Relaxed structures: amorphous SiO2/HfO2 with an oxide layer of 50% Po and 50% Y

Each slab has the added oxide between SiO2 below and HfO2 above. Learned potentials melted, quenched and relaxed it. DFT then relaxed only its middle, for up to 12 steps.

A slab (Hf24O110Po4Si24Y4), relaxed in r2SCAN:
166
Lattice="10.5 0 0 0 10.5 0 0 0 29" pbc="T T F"
O 7.008 1.477 5.074
O 7.602 4.289 5.107
O 7.91 9.407 5.159
O 3.692 1.853 5.274
O 8.846 6.849 5.332
O 3.615 4.779 5.375
O 2.352 7.379 5.45
O 5.194 10.15 5.478
O 0.074 8.82 5.682
Si 6.789 10.482 5.718
Si 7.038 2.917 5.844
O 2.514 9.981 5.776
Si 9.007 8.393 5.885
Si 3.836 0.393 6.028
Si 3.943 3.288 6.029
Si 7.943 5.652 5.979
Si 2.973 6.073 6.197
Si 1.629 8.667 6.17
O 6.534 6.389 6.291
O 5.534 3.272 6.384
O 1.665 5.462 6.948
O 8.116 2.613 7.01
O 4.109 6.675 7.203
O 2.869 3.189 7.258
O 8.678 5.124 7.343
O 6.96 10.434 7.339
O 8.649 8.45 7.483
O 3.984 0.674 7.633
O 0.127 3.354 7.562
Si 5.672 6.67 7.623
Si 1.584 4.051 7.726
O 1.655 8.47 7.796
Si 9.042 3.619 7.858
O 6.181 8.06 8.318
Si 7.398 9.168 8.259
O 5.913 5.393 8.591
Si 3.8 0.354 9.222
O 1.821 4.291 9.303
Si 1.311 9.01 9.281
O 8.889 3.63 9.484
O 10.396 9.792 9.538
O 2.373 10.188 9.56
O 7.805 9.571 9.725
O 4.033 1.808 9.898
O 6.005 3.518 10.118
Si 6.123 5.11 10.136
O 4.815 9.88 10.071
O 1.252 7.724 10.3
Si 9.178 9.563 10.555
Si 8.873 4.53 10.849
O 7.559 5.524 10.756
Si 5.173 2.402 10.872
O 10.153 5.584 10.91
O 4.886 5.781 10.918
O 6.365 1.408 11.304
Y 2.335 4.029 11.303
Si 0.151 7.079 11.345
O 9.398 8.156 11.343
O 8.83 0.197 11.674
Si 4.854 9.544 11.679
O 1.475 2.111 11.905
O 4.278 8.079 11.971
O 4.31 3.042 12.094
O 6.474 9.516 12.09
Si 7.295 0.439 12.167
O 8.774 3.606 12.168
Si 4.508 6.52 12.32
O 4.12 0.133 12.61
O 3.232 5.743 12.859
O 0.687 7.016 12.854
O 1.29 4.129 13.331
O 5.789 6.383 13.331
Si 1.236 2.508 13.422
O 7.366 0.988 13.676
Po 4.505 1.806 13.946
Hf 8.392 2.796 14
O 6.306 3.348 14.031
Po 7.485 8.186 14.03
O 10.379 2.093 14.22
O 2.51 2.023 14.421
Po 0.519 8.778 14.447
Y 1.741 5.809 14.566
Hf 6.367 5.175 14.81
O 2.412 8.014 14.914
O 6.058 9.183 14.898
O 8.889 9.345 14.896
O 8.355 4.53 15.02
O 10.44 7.034 15.398
O 7.534 6.8 15.52
O 8.515 1.977 15.985
O 5.031 1.571 16.083
O 0.41 4.515 16.078
O 4.932 5.236 16.061
Y 6.947 0.268 16.192
O 0.831 9.668 16.269
Hf 9.139 5.713 16.547
Po 10.403 2.572 16.746
Y 3.123 9.047 16.746
O 5.171 9.419 17.512
O 8.298 9.842 17.579
O 3.431 7.048 17.69
O 3.003 0.625 17.806
O 3.567 3.807 17.831
O 9.215 3.886 17.782
O 7.317 5.525 17.832
Hf 10.169 9.131 17.843
O 9.348 7.255 17.905
Hf 5.053 5.438 18.027
Hf 4.657 2.025 18.055
O 6.513 1.199 18.384
O 10.366 0.425 18.72
O 5.872 3.691 18.833
O 1.541 8.917 18.787
O 1.139 2.525 18.903
O 5.838 7.194 18.868
Si 5.336 8.771 18.968
O 1.27 5.616 19.223
Hf 7.832 3.891 19.296
Hf 8.041 0.3 19.374
Hf 1.842 0.658 19.364
Hf 2.363 3.979 19.43
Hf 2.436 7.169 19.407
Hf 7.876 7.311 19.354
O 6.661 9.25 19.749
O 3.567 2.045 19.887
O 8.698 2.153 19.909
O 3.834 5.574 19.878
O 3.963 8.884 19.851
O 9.143 8.935 19.887
O 8.7 5.582 19.99
O 2.512 0.333 21.538
O 7.762 0.316 21.537
O 2.513 3.827 21.531
O 7.762 3.817 21.532
O 2.512 7.336 21.534
O 7.762 7.32 21.535
O 5.041 0.325 21.73
O 10.291 0.327 21.733
O 5.041 3.824 21.727
O 10.291 3.824 21.733
O 5.041 7.327 21.729
O 10.289 7.329 21.734
Hf 3.926 2.075 22.016
Hf 9.177 2.074 22.018
Hf 3.929 5.576 22.012
Hf 9.179 5.573 22.018
Hf 3.925 9.077 22.02
Hf 9.175 9.076 22.021
Hf 1.262 0.329 23.124
Hf 6.511 0.319 23.121
Hf 1.267 3.827 23.119
Hf 6.514 3.819 23.117
Hf 1.264 7.33 23.121
Hf 6.512 7.32 23.12
O 0.116 2.079 23.549
O 2.56 2.082 23.493
O 5.365 2.073 23.544
O 7.806 2.068 23.489
O 0.122 5.579 23.544
O 2.562 5.579 23.485
O 5.369 5.573 23.541
O 7.811 5.564 23.49
O 2.557 9.081 23.494
O 5.364 9.072 23.547
O 7.806 9.065 23.495
O 0.115 9.081 23.55

A slab (Hf24O110Po4Si24Y4), relaxed in r2SCAN:
166
Lattice="10.5 0 0 0 10.5 0 0 0 29" pbc="T T F"
O 0.666 5.363 5.007
O 9.705 2.914 5.089
O 4.953 0.424 5.447
O 2.442 7.147 5.376
O 10.183 0.298 5.516
O 7.594 1.298 5.527
O 0.193 8.203 5.613
O 2.316 9.972 5.614
Si 10.303 4.247 5.822
Si 0.956 6.766 5.83
Si 9.18 1.547 5.865
O 4.221 5.457 5.855
O 5.508 2.968 5.983
Si 6.073 1.426 6.129
O 6.653 5.391 6.12
O 4.506 8.368 6.075
Si 0.749 9.684 6.079
Si 3.874 9.891 6.15
O 9.153 5.271 6.281
Si 3.725 6.947 6.312
Si 5.353 4.503 6.5
O 0.578 3.699 7.144
Si 7.882 5.614 7.126
O 0.909 6.389 7.429
O 9.308 1.839 7.464
O 6.154 0.969 7.695
O 0.769 9.697 7.712
O 3.804 10.355 7.714
O 7.91 7.113 7.776
O 3.369 6.848 7.909
O 5.13 4.514 8.121
Si 10.492 2.656 8.239
O 7.689 4.542 8.347
O 1.204 1.643 8.617
Si 2.011 6.292 8.615
Si 4.909 0.551 8.664
Si 0.882 0.096 9.052
Si 6.318 4.69 9.24
Si 7.877 7.16 9.436
O 4.422 1.819 9.467
O 2.223 4.947 9.468
O 9.935 3.431 9.566
O 1.433 7.447 9.595
O 5.261 9.85 9.681
O 9.891 0.044 9.755
O 6.615 6.18 9.913
O 7.499 8.58 10.044
O 9.335 6.813 10.072
O 1.9 10.142 10.223
O 6.027 3.683 10.44
O 7.388 0.55 10.561
Si 0.311 7.122 10.716
Si 6.498 9.68 10.667
Si 4.781 2.656 10.811
Si 8.938 0.462 10.965
O 3.43 3.418 11.114
Si 2.236 4.583 11.092
Si 10.013 3.345 11.181
O 0.877 5.823 11.516
O 9.427 1.891 11.602
O 1.069 3.441 11.618
O 0.394 8.433 11.682
Si 1.735 9.396 11.671
O 5.306 1.755 12.024
O 9.067 4.432 11.959
O 3.222 5.571 12.14
O 3.011 8.509 12.059
O 5.983 9.285 12.148
O 8.947 10.057 12.333
Y 4.704 7.462 12.659
O 1.459 0.02 12.844
Si 8.915 4.94 13.514
Y 5.611 0.53 13.655
Po 1.8 6.039 13.736
O 7.342 5.381 13.822
Po 9.496 0.721 13.9
O 9.803 6.222 13.949
O 3.757 1.744 14.421
O 4.033 9.529 14.421
O 9.375 3.683 14.451
O 3.704 6.53 14.483
Hf 2.401 0.399 14.568
O 7.627 0.606 14.641
O 5.941 7.545 14.629
O 1.87 4.253 14.841
Si 6.687 6.215 15.089
O 10.193 9.683 15.06
Po 4.444 3.576 15.421
O 1.632 7.551 15.392
O 1.178 1.582 15.607
O 5.917 2.187 15.632
Hf 3.506 8.164 15.76
Hf 0.28 3.468 15.91
Y 10 7.382 15.856
O 5.808 5.197 16.024
O 7.86 6.589 16.222
O 9.43 1.766 16.287
O 2.352 9.949 16.394
Hf 7.5 1.54 16.712
O 0.062 5.336 16.738
Hf 0.014 0.082 16.907
O 3.952 3.314 17.342
O 8.345 10.13 17.269
O 0.028 8.651 17.537
O 4.18 8.501 17.625
O 7.791 3.355 17.66
O 0.688 3.198 17.939
Po 7.231 5.848 18.12
Y 3.293 0.119 18.371
O 6.695 7.775 18.634
O 1.083 0.258 18.653
O 6.811 1.063 18.658
Hf 0.286 5.151 18.753
O 9.067 6.278 18.777
O 4.53 5.869 19.049
O 1.341 6.767 19.049
Hf 7.597 9.594 19.073
Hf 4.005 3.769 19.307
O 2.917 1.922 19.397
Hf 4.566 7.791 19.447
Hf 0.717 8.557 19.404
O 9.404 1.364 19.466
Hf 7.838 2.648 19.541
Hf 0.745 2.137 19.613
O 5.988 3.772 19.921
O 2.136 4.281 19.941
O 2.693 9.087 19.859
O 9.558 3.923 19.97
O 9.348 9.191 19.981
O 5.7 9.495 19.975
O 0.659 2.793 21.617
O 4.162 2.79 21.613
O 7.66 2.794 21.612
O 0.667 8.043 21.599
O 4.162 8.042 21.61
O 7.661 8.044 21.603
O 0.665 0.073 21.796
O 4.166 0.069 21.809
O 7.663 0.071 21.803
O 0.667 5.318 21.802
O 4.165 5.318 21.802
O 7.665 5.321 21.8
Hf 2.415 4.202 22.096
Hf 5.915 4.204 22.091
Hf 9.413 4.206 22.097
Hf 2.414 9.455 22.088
Hf 5.915 9.456 22.093
Hf 9.414 9.459 22.082
Hf 0.663 1.538 23.197
Hf 4.165 1.541 23.198
Hf 7.664 1.542 23.196
Hf 0.667 6.795 23.185
Hf 4.166 6.789 23.193
Hf 7.666 6.794 23.188
O 2.411 0.392 23.616
O 5.917 0.393 23.624
O 9.416 0.394 23.613
O 2.414 2.835 23.572
O 5.912 2.835 23.567
O 9.408 2.838 23.574
O 2.417 5.644 23.618
O 5.915 5.643 23.616
O 9.416 5.649 23.616
O 2.409 8.087 23.563
O 5.918 8.084 23.565
O 9.416 8.089 23.553

A slab (Hf24O110Po4Si24Y4), relaxed in r2SCAN:
166
Lattice="10.5 0 0 0 10.5 0 0 0 30" pbc="T T F"
O 9.567 7.525 5.381
O 6.724 8.22 5.359
O 1.742 6.793 5.837
O 4.538 7.1 5.88
Si 8.147 7.855 6.149
Si 5.357 8.448 6.298
Si 0.199 6.823 6.359
O 7.968 3.675 6.529
O 10.166 5.298 6.609
Si 3.17 6.574 6.609
O 4.016 9.436 6.64
O 6.979 1.038 6.822
O 5.403 3.307 6.809
O 3.407 5.007 6.861
O 8.493 9.266 6.931
O 7.877 6.436 6.994
Si 6.842 2.643 7.157
Si 8.683 5.002 7.215
Si 7.304 10.127 7.642
O 6.141 8.973 7.655
Si 4.506 4.257 7.776
O 0.11 7.643 7.761
O 3.148 7.397 8.014
Si 3.329 9.028 8.088
O 1.824 9.548 8.338
O 5.345 5.358 8.69
O 6.963 2.756 8.767
O 3.683 3.305 8.787
O 8.854 4.557 8.788
Si 0.592 8.653 8.925
O 7.638 0.006 9.169
O 9.391 1.949 9.415
O 4.172 9.455 9.404
O 10.077 9.801 9.408
Si 8.345 3.187 9.519
Si 9.03 0.402 9.888
Si 2.758 3.393 10.081
O 1.137 7.707 10.11
O 2.002 4.849 10.246
Si 5.733 5.979 10.186
O 5.532 7.584 10.214
O 1.484 2.324 10.325
O 7.364 5.943 10.434
Si 4.66 8.786 10.786
O 8.182 3.587 11.09
O 9.997 5.48 11.083
O 4.893 5.225 11.303
Si 8.423 5.181 11.361
O 8.831 0.222 11.481
Si 1.004 5.13 11.502
O 3.362 2.933 11.563
Si 1.79 7.903 11.56
O 3.375 8.177 11.626
O 5.321 9.935 11.727
Si 1.833 2.427 11.947
O 0.957 9.134 12.177
O 1.58 6.447 12.325
O 1.054 3.809 12.52
O 1.575 1.134 12.831
O 8.227 5.647 12.92
O 6.081 7.197 12.916
O 8.502 8.363 12.908
Si 8.582 10.001 12.908
Si 5.559 0.035 13.227
O 5.047 1.568 13.426
Y 4.64 5.628 13.402
Si 7.551 7.12 13.439
Si 1.019 10.214 13.402
O 7.192 0.064 13.526
O 9.915 10.383 13.817
O 3.429 3.763 14.216
O 5.982 3.966 14.233
O 4.869 9.595 14.343
Si 4.788 2.855 14.441
O 1.883 9.48 14.512
O 9.607 2.939 14.873
O 7.755 6.829 15.036
Po 0.256 7.461 15.01
Y 8.05 4.471 15.216
O 2.203 6.934 15.309
O 4.905 6.902 15.32
Y 1.4 4.062 15.388
O 10.251 5.558 15.505
Hf 3.587 8.566 15.519
O 1.462 1.848 15.622
O 4.681 2.184 15.927
Po 9.784 1.578 16.352
O 7.637 1.755 16.538
Po 6.151 0.333 16.611
O 10.482 8.622 16.569
O 7.241 9.113 16.582
O 3.385 10.271 16.597
Po 6.353 7.2 16.84
Hf 2.887 1.694 16.905
O 6.999 4.74 17.044
O 2.747 3.761 17.155
O 10.343 3.208 17.415
O 4.605 8.308 17.369
O 8.685 7.427 18.386
O 5.305 0.459 18.547
O 1.974 0.903 18.529
Hf 10.03 8.842 18.533
O 9.147 0.161 18.575
O 5.122 5.732 18.719
O 1.6 5.709 18.799
Y 3.396 9.564 18.832
O 1.52 8.494 18.852
Hf 6.743 4.251 18.975
Hf 3.36 4.541 18.97
Hf 0.111 4.228 19.239
O 8.692 4.891 19.172
O 4.852 3.167 19.375
O 7.258 2.425 19.687
O 2.005 3.324 19.849
Hf 8.725 1.096 20.301
Hf 5.432 1.437 20.317
O 10.16 2.554 20.256
Hf 8.542 6.682 20.27
Hf 1.604 7.038 20.35
O 6.845 7.822 20.256
Hf 1.527 1.475 20.408
O 10.188 7.916 20.409
O 3.54 8.009 20.381
Hf 5.18 6.852 20.468
O 3.501 0.535 20.72
O 6.784 5.304 20.801
O 3.432 5.473 20.828
O 0.032 0.134 20.87
O 6.952 0.217 20.895
O 0.042 5.466 20.876
O 1.695 1.382 22.5
O 5.207 1.383 22.497
O 8.7 1.389 22.497
O 1.704 6.631 22.492
O 5.199 6.634 22.494
O 8.699 6.636 22.491
O 1.701 4.102 22.688
O 5.2 4.104 22.684
O 8.7 4.109 22.692
O 1.698 9.354 22.689
O 5.2 9.356 22.694
O 8.699 9.359 22.688
Hf 3.45 5.22 22.975
Hf 6.949 5.223 22.974
Hf 10.451 5.221 22.975
Hf 3.449 10.468 22.98
Hf 6.95 10.474 22.982
Hf 10.449 10.474 22.981
Hf 1.699 2.635 24.083
Hf 5.201 2.637 24.079
Hf 8.7 2.636 24.083
Hf 1.698 7.882 24.078
Hf 5.199 7.883 24.081
Hf 8.698 7.886 24.076
O 3.452 1.339 24.449
O 3.45 6.587 24.45
O 6.949 6.591 24.449
O 10.452 6.59 24.446
O 6.954 1.342 24.457
O 10.447 1.341 24.458
O 3.451 3.781 24.505
O 6.947 3.785 24.504
O 10.451 3.784 24.506
O 3.446 9.03 24.508
O 6.95 9.032 24.507
O 10.448 9.031 24.505

A slab (Hf24O110Po4Si24Y4), relaxed in r2SCAN:
166
Lattice="10.5 0 0 0 10.5 0 0 0 29" pbc="T T F"
O 8.241 4.316 5.053
O 5.349 4.508 5.185
O 0.232 5.026 5.172
O 10.277 2.437 5.574
O 2.716 5.594 5.586
O 0.695 7.567 5.643
Si 9.689 3.949 5.758
O 0.072 10.287 5.821
Si 6.854 4.629 5.867
O 8.18 1.117 6.015
Si 1.188 6.043 5.99
O 2.595 9.152 6.001
Si 3.985 4.705 6.111
O 5.634 1.477 6.234
O 3.477 3.138 6.349
Si 0.996 9.025 6.309
Si 9.772 1.103 6.373
O 6.851 6.189 6.377
O 5.046 8.304 6.814
Si 7.044 1.832 6.929
Si 4.295 1.884 7.047
O 6.988 3.467 7.019
Si 3.743 9.258 7.151
Si 5.669 6.847 7.317
O 3.729 0.395 7.364
O 9.613 4.097 7.386
O 4.532 5.652 7.361
O 0.929 5.877 7.601
O 0.747 9.041 7.92
O 9.845 1.242 8.024
O 7.288 1.22 8.425
O 4.702 2.615 8.431
Si 10.188 5.199 8.424
O 3.22 8.6 8.544
O 8.946 6.193 8.708
O 6.398 7.083 8.742
Si 8.715 1.156 9.195
Si 1.732 8.863 9.184
O 2.681 3.897 9.465
Si 7.709 6.637 9.614
Si 4.157 3.305 9.768
O 0.235 4.579 9.819
O 1.226 7.652 10.122
O 1.66 10.253 10.05
O 8.56 10.295 10.066
O 9.085 2.328 10.239
O 5.016 4.585 10.219
Si 1.632 4.394 10.6
O 8.179 7.839 10.564
O 7.364 5.441 10.655
O 4.155 2.304 11.068
O 3.486 8.017 11.077
Si 7.809 9.307 11.083
O 6.15 9.404 11.148
Si 5.97 5.099 11.387
O 1.993 5.735 11.43
Si 2.02 7.439 11.591
Si 1.325 10.444 11.626
Si 9.44 2.101 11.82
O 1.854 3.24 11.773
O 0.091 0.935 11.884
O 5.421 6.471 12.164
O 1.206 8.932 12.248
Si 3.046 2.228 12.266
O 2.601 0.671 12.369
Po 4.878 8.474 12.444
O 9.904 3.535 12.482
O 8.143 1.617 12.584
O 8.367 9.457 12.597
O 6.15 4.145 12.665
O 2.399 7.162 13.301
O 3.554 2.729 13.741
O 6.607 8.006 13.779
Y 6.855 2.43 13.972
Po 2.784 5.136 13.989
Si 7.543 9.339 13.998
Si 9.79 3.942 14.067
Y 6.625 5.838 14.219
O 6.562 0.079 14.374
O 8.224 4.214 14.419
O 0.233 5.184 14.542
Po 0.569 8.303 14.641
O 10.32 2.59 14.848
O 4.584 5.489 14.882
O 8.619 8.881 15.11
O 0.688 10.268 15.154
O 2.36 8.358 15.607
O 4.227 0.58 15.899
Hf 3.595 2.585 15.948
O 5.674 2.677 15.9
O 2.41 4.42 15.891
O 7.991 1.416 16.057
O 7.045 6.25 16.313
Po 10.046 1.368 16.412
O 10.345 7.517 16.407
Hf 6.229 0.558 16.526
O 1.912 1.629 16.486
Hf 2.489 10.15 16.477
O 6.304 8.971 16.64
Hf 8.138 7.861 16.854
Y 0.525 5.13 17.053
Y 5.456 4.984 17.442
O 9.874 3.143 17.635
O 3.992 3.235 17.833
O 9.065 9.451 17.908
O 1.184 9.905 18.04
O 4.402 6.83 18.088
O 3.709 9.863 18.132
O 9.238 6.55 18.169
O 1.55 6.584 18.283
Hf 5.288 8.602 18.435
O 6.52 0.135 18.565
Hf 0.248 8.164 18.591
O 1.417 4.05 19.018
O 6.733 5.031 19.07
O 7.105 7.982 19.071
Hf 10.326 2.946 19.585
Hf 3.067 3.03 19.626
Hf 8.164 10.016 19.613
O 1.455 1.586 19.728
Hf 8.064 6.183 19.742
Hf 3.008 6.7 19.661
Hf 2.493 10.294 19.756
O 9.254 1.179 20.027
O 1.692 8.372 20.022
O 3.861 4.864 20.145
O 3.957 1.239 20.179
O 9.45 4.701 20.204
O 4.262 8.305 20.202
O 9.413 8.345 20.196
O 2.856 3.034 21.822
O 8.105 3.027 21.822
O 2.854 6.529 21.822
O 8.104 6.531 21.822
O 2.853 10.027 21.82
O 8.104 10.03 21.823
O 0.135 3.028 22.018
O 5.383 3.029 22.02
O 0.133 6.524 22.018
O 5.383 6.53 22.017
O 0.131 10.027 22.018
O 5.384 10.029 22.018
Hf 4.271 1.278 22.302
Hf 9.52 1.279 22.304
Hf 4.269 4.779 22.305
Hf 9.52 4.776 22.305
Hf 4.269 8.28 22.304
Hf 9.519 8.276 22.304
Hf 1.607 3.028 23.408
Hf 6.857 3.028 23.409
Hf 1.607 6.525 23.408
Hf 6.855 6.529 23.407
Hf 1.606 10.026 23.405
Hf 6.857 10.028 23.409
O 0.462 1.278 23.831
O 2.903 1.28 23.773
O 5.711 1.278 23.834
O 8.154 1.281 23.78
O 0.46 4.776 23.834
O 2.903 4.781 23.78
O 5.71 4.78 23.832
O 8.151 4.779 23.777
O 0.463 8.276 23.828
O 2.904 8.278 23.779
O 5.712 8.281 23.831
O 8.155 8.279 23.78

A slab (Hf24O110Po4Si24Y4), relaxed in r2SCAN:
166
Lattice="10.5 0 0 0 10.5 0 0 0 30" pbc="T T F"
O 6.974 1.133 5.457
O 4.211 0.313 5.638
O 9.504 0.503 5.647
O 8.792 3.213 5.647
O 1.548 0.157 5.681
Si 8.408 1.641 6.046
O 10.424 8.464 6.175
Si 5.689 0.572 6.308
O 9.564 5.928 6.295
Si 0.152 10.073 6.341
Si 2.854 0.858 6.354
O 3.076 2.492 6.428
Si 8.686 4.574 6.592
O 7.142 5.053 6.574
O 6.045 9.573 6.802
Si 9.586 7.378 7.072
O 4.683 4.481 7.191
O 8.088 7.968 7.171
O 5.433 1.809 7.344
Si 4.251 2.934 7.49
Si 5.97 5.375 7.638
O 8.391 1.663 7.681
O 5.741 6.997 7.717
Si 6.633 8.383 7.715
O 2.039 6.037 7.845
O 2.651 0.529 7.964
O 0.504 2.255 8.019
O 0.215 10.229 7.976
O 9.149 4.119 8.086
Si 9.465 2.589 8.482
Si 1.196 0.878 8.598
O 10.138 7.206 8.606
O 3.826 2.789 9.03
Si 1.105 6.442 8.979
O 6.43 4.784 9.073
O 6.766 9.087 9.157
O 5.224 0.617 9.873
O 9.194 2.32 10.036
O 1.837 7.652 10.033
O 0.59 5.265 10.054
O 1.271 0.794 10.211
Si 4.505 2.01 10.271
Si 5.94 9.77 10.384
Si 6.316 4.448 10.604
O 4.813 8.641 10.803
O 5.62 3.025 10.868
O 7.867 4.41 11.162
O 3.43 1.647 11.426
Si 8.82 3.078 11.393
Po 3.083 7.886 11.524
Si 2.058 0.764 11.633
Si 0.719 4.864 11.609
O 5.65 5.582 11.581
Po 9.009 7.166 11.742
O 6.913 10.142 11.652
O 10.171 3.662 12.034
O 2.424 9.694 12.041
O 7.836 2.15 12.235
O 2.161 4.508 12.157
O 0.151 6.215 12.388
O 9.817 8.791 12.363
Si 7.313 0.729 12.851
O 1.363 1.387 12.918
O 7.951 6.603 13.42
Po 6.304 5.063 13.5
O 5.878 1.035 13.628
O 4.643 3.442 13.612
Y 2.356 3.145 13.817
O 8.464 0.356 13.851
O 4.89 6.273 14.279
Y 10.006 9.556 14.384
Si 5.358 2.285 14.514
O 1.461 4.85 14.939
O 0.095 7.254 15.021
O 9.163 4.624 15.233
O 8.098 8.694 15.236
O 6.559 3.022 15.27
Si 1.411 6.384 15.539
O 2.688 7.339 15.47
O 4.174 1.917 15.581
Hf 8.743 6.683 15.642
O 1.285 10.089 15.662
O 6.79 5.764 15.815
O 1.276 2.31 15.941
Si 5.236 6.429 15.912
O 5.47 8.008 16.293
Hf 0.154 3.976 16.519
Y 3.438 9.048 16.542
Si 1.283 0.843 16.692
O 9.113 2.507 16.685
Hf 7.705 3.867 16.682
O 5.252 0.052 16.985
Hf 7.135 9.251 16.956
O 4.48 5.644 17.057
O 1.024 5.888 17.07
Si 4.274 1.351 17.156
O 2.809 0.611 17.337
O 8.645 7.808 17.301
O 8.928 5.345 17.491
O 0.216 0.637 17.876
O 7.816 0.192 18.169
O 4.324 2.451 18.305
O 7.407 3.062 18.517
O 0.206 3.239 18.483
O 3.592 8.257 18.574
Hf 9.165 1.69 18.667
O 0.291 8.221 18.814
O 6.937 8.375 18.855
Y 1.923 6.705 18.981
Hf 9.119 6.917 19.045
Po 5.58 6.631 19.105
O 2.455 4.735 19.677
O 7.458 5.811 19.739
O 0.011 5.754 19.87
O 5.201 4.823 20.045
Hf 3.817 3.29 20.102
O 2.151 10.432 20.162
O 9.265 0.23 20.267
Hf 0.596 3.911 20.293
Hf 7.104 3.853 20.335
Hf 0.454 9.467 20.335
Hf 7.432 9.7 20.296
O 5.539 10.299 20.333
Hf 3.779 9.339 20.364
O 9.061 2.928 20.594
O 8.922 8.109 20.733
O 2.057 2.555 20.834
O 5.638 2.562 20.837
O 5.227 7.674 20.8
O 2.058 7.931 20.833
O 0.294 3.833 22.434
O 3.787 3.833 22.431
O 7.298 3.831 22.433
O 0.293 9.082 22.427
O 3.79 9.081 22.426
O 7.298 9.081 22.428
O 0.291 1.305 22.628
O 3.789 1.304 22.625
O 7.295 1.303 22.623
O 0.29 6.552 22.626
O 3.793 6.553 22.626
O 7.291 6.551 22.622
Hf 2.04 2.42 22.917
Hf 5.542 2.418 22.91
Hf 9.043 2.422 22.915
Hf 2.04 7.667 22.908
Hf 5.543 7.668 22.911
Hf 9.042 7.669 22.909
Hf 0.291 5.082 24.02
Hf 3.79 5.081 24.017
Hf 7.291 5.084 24.017
Hf 0.291 10.329 24.014
Hf 3.79 10.329 24.012
Hf 7.293 10.332 24.013
O 2.04 0.975 24.443
O 5.542 0.977 24.435
O 9.041 0.979 24.442
O 2.043 3.785 24.393
O 5.538 3.786 24.381
O 9.046 3.787 24.392
O 2.04 6.229 24.441
O 5.543 6.229 24.443
O 9.037 6.23 24.44
O 2.044 9.032 24.383
O 5.543 9.036 24.381
O 9.044 9.036 24.384
